Relaxed surfaces of Ta3Te2 (I4/mmm)

Miller indices refer to the conventional cell with roughly a = 3.5 Å, c = 18.5 Å. A slab's termination, or an adsorbate's site, needn't be the most stable one. Unless it was free, the lattice is the bulk crystal's, which may come from another functional.

A (001) slab with S added as an adsorbate (STa12Te8), relaxed in RPBE with the first 12 atoms held:
21
Lattice="6.9502 0 0 0 6.9502 0 0 0 20.9886" pbc="T T F"
Te 0 0 6.167
Te 3.475 0 6.167
Te 0 3.475 6.167
Te 3.475 3.475 6.167
Ta 1.738 1.738 7.734
Ta 5.213 1.738 7.734
Ta 1.738 5.213 7.734
Ta 5.213 5.213 7.734
Ta 0 0 9.244
Ta 3.475 0 9.244
Ta 0 3.475 9.244
Ta 3.475 3.475 9.244
Ta 5.212 5.213 10.659
Ta 5.211 1.737 10.812
Ta 1.736 5.213 10.812
Ta 1.735 1.737 10.993
Te 3.505 3.508 12.347
Te 6.915 3.508 12.348
Te 3.505 6.918 12.348
Te 6.915 6.917 12.349
S 1.737 1.737 13.841

A (001) slab with S added as an adsorbate (STa12Te8), relaxed in RPBE with the first 12 atoms held:
21
Lattice="6.9502 0 0 0 6.9502 0 0 0 20.9886" pbc="T T F"
Te 0 0 6.167
Te 3.475 0 6.167
Te 0 3.475 6.167
Te 3.475 3.475 6.167
Ta 1.738 1.738 7.734
Ta 5.213 1.738 7.734
Ta 1.738 5.213 7.734
Ta 5.213 5.213 7.734
Ta 0 0 9.244
Ta 3.475 0 9.244
Ta 0 3.475 9.244
Ta 3.475 3.475 9.244
Ta 1.694 1.694 10.79
Ta 5.256 1.695 10.79
Ta 1.695 5.256 10.79
Ta 5.255 5.255 10.789
Te 3.475 0 12.342
Te 0 3.475 12.342
Te 3.475 3.475 12.293
Te 0.005 0.005 12.567
S 0.048 0.048 14.906
